Relaxed crystal structures

MnFeS2 (Pna21), relaxed in r2SCAN:
{"group": "Pna2_1", "cell": {"a": 6.744, "b": 7.568, "c": 6.328}, "sites": [["Fe", "4a", 0.0813, 0.1225, 0], ["Mn", "4a", 0.0839, 0.6247, 0.0056], ["S", "4a", 0.0848, 0.122, 0.3693], ["S", "4a", 0.0922, 0.6298, 0.384]]}

ZnMnS2 (P-4m2), relaxed in r2SCAN:
{"group": "P-4m2", "cell": {"a": 3.844, "c": 16.571}, "sites": [["Mn", "1a", 0, 0, 0], ["Mn", "2f", 0.5, 0.5, 0.1718], ["Zn", "2e", 0, 0, 0.339], ["Zn", "1c", 0.5, 0.5, 0.5], ["S", "2g", 0, 0.5, 0.086], ["S", "2g", 0, 0.5, 0.7418], ["S", "2g", 0, 0.5, 0.4195]]}

KFeS2 (C2), relaxed in r2SCAN:
{"group": "C2", "cell": {"a": 10.413, "b": 10.363, "c": 8.775, "beta": 117.35}, "sites": [["K", "4c", 0.3416, 0.25, 0.234], ["K", "4c", 0.6076, -0.0133, 0.2552], ["Fe", "4c", 0.1854, 0.8602, 0.1713], ["Fe", "4c", 0.941, 0.1033, 0.1667], ["S", "4c", 0.2529, -0.0118, 0.0138], ["S", "2a", 0, 0.2312, 0], ["S", "2a", 0, 0.7341, 0], ["S", "4c", 0.1269, -0.0279, 0.3563], ["S", "4c", 0.366, 0.7286, 0.3111]]}

ZnMnS2 (P3m1), relaxed in r2SCAN:
{"group": "P3m1", "cell": {"a": 3.85, "c": 19.131}, "sites": [["S", "1c", "2/3", "1/3", 0], ["Mn", "1b", "1/3", "2/3", 0.0454], ["S", "1b", "1/3", "2/3", 0.1709], ["Mn", "1c", "2/3", "1/3", 0.2162], ["S", "1c", "2/3", "1/3", 0.3416], ["Mn", "1b", "1/3", "2/3", 0.387], ["S", "1b", "1/3", "2/3", 0.5132], ["Zn", "1c", "2/3", "1/3", 0.5537], ["S", "1c", "2/3", "1/3", 0.676], ["Zn", "1b", "1/3", "2/3", 0.7157], ["S", "1b", "1/3", "2/3", 0.8381], ["Zn", "1c", "2/3", "1/3", 0.8778]]}
